Relaxed crystal structures

MgAl2O4 (P21/c), relaxed in r2SCAN:
{"group": "P2_1/c", "cell": {"a": 7.718, "b": 8.46, "c": 10.209, "beta": 101.64}, "sites": [["Mg", "4e", 0.0818, 0.2585, 0.0903], ["Mg", "4e", 0.5059, 0.2551, 0.1176], ["Al", "4e", 0.1935, 0.5678, 0.1335], ["Al", "4e", 0.2136, 0.0497, 0.362], ["Al", "4e", 0.2889, 0.602, 0.6098], ["Al", "4e", 0.3093, 0.1057, 0.8781], ["O", "4e", 0.0011, 0.5276, 0.848], ["O", "4e", 0.1325, 0.7501, 0.0559], ["O", "4e", 0.2324, 0.0818, 0.0304], ["O", "4e", 0.2099, 0.2339, 0.2807], ["O", "4e", 0.2833, 0.0823, 0.5388], ["O", "4e", 0.331, 0.5727, 0.293], ["O", "4e", 0.3363, 0.5824, 0.7853], ["O", "4e", 0.4766, 0.6788, 0.5614]]}

BaGa2O4 (P21/c), relaxed in r2SCAN:
{"group": "P2_1/c", "cell": {"a": 8.767, "b": 9.214, "c": 10.887, "beta": 92.44}, "sites": [["Ba", "4e", 0.0078, 0.2162, 0.3722], ["Ba", "4e", 0.4696, 0.7448, 0.1487], ["Ga", "4e", 0.1828, 0.0595, 0.1386], ["Ga", "4e", 0.2066, 0.5701, 0.3694], ["Ga", "4e", 0.2991, 0.1036, 0.6228], ["Ga", "4e", 0.3054, 0.5937, 0.8876], ["O", "4e", 0.0132, -0.0048, 0.8241], ["O", "4e", 0.1724, 0.2453, 0.0794], ["O", "4e", 0.2248, 0.5586, 0.0384], ["O", "4e", 0.2223, 0.7526, 0.3002], ["O", "4e", 0.2508, 0.5819, 0.5355], ["O", "4e", 0.2871, 0.0696, 0.2903], ["O", "4e", 0.3276, 0.0569, 0.7871], ["O", "4e", 0.4945, 0.1528, 0.5815]]}

SrAl2O4 (P21/c), relaxed in r2SCAN:
{"group": "P2_1/c", "cell": {"a": 8.3, "b": 8.796, "c": 10.418, "beta": 93.85}, "sites": [["Sr", "4e", -0.0041, 0.2151, 0.1288], ["Sr", "4e", 0.4681, 0.2443, 0.1486], ["Al", "4e", 0.1815, 0.559, 0.1389], ["Al", "4e", 0.2128, 0.0651, 0.3687], ["Al", "4e", 0.2972, 0.605, 0.6194], ["Al", "4e", 0.3058, 0.0961, 0.8885], ["O", "4e", 0.0148, 0.498, 0.8288], ["O", "4e", 0.168, 0.7439, 0.0775], ["O", "4e", 0.2235, 0.0603, 0.0371], ["O", "4e", 0.2264, 0.248, 0.2998], ["O", "4e", 0.2584, 0.0761, 0.5354], ["O", "4e", 0.287, 0.5682, 0.2922], ["O", "4e", 0.3298, 0.5611, 0.7842], ["O", "4e", 0.4921, 0.651, 0.5763]]}

BaAl2O4 (P21/c), relaxed in r2SCAN:
{"group": "P2_1/c", "cell": {"a": 8.645, "b": 9.026, "c": 10.638, "beta": 91.86}, "sites": [["Ba", "4e", -0.0068, 0.2217, 0.1251], ["Ba", "4e", 0.4793, 0.2537, 0.1406], ["Al", "4e", 0.188, 0.5645, 0.1341], ["Al", "4e", 0.2016, 0.0721, 0.3687], ["Al", "4e", 0.3016, 0.5992, 0.6205], ["Al", "4e", 0.3057, 0.0925, 0.8833], ["O", "4e", 0.0068, 0.4758, 0.8385], ["O", "4e", 0.1962, 0.7443, 0.0738], ["O", "4e", 0.2302, 0.054, 0.0317], ["O", "4e", 0.2265, 0.2513, 0.3067], ["O", "4e", 0.2541, 0.0709, 0.5299], ["O", "4e", 0.2845, 0.5614, 0.2829], ["O", "4e", 0.302, 0.5594, 0.7822], ["O", "4e", 0.4972, 0.635, 0.5929]]}
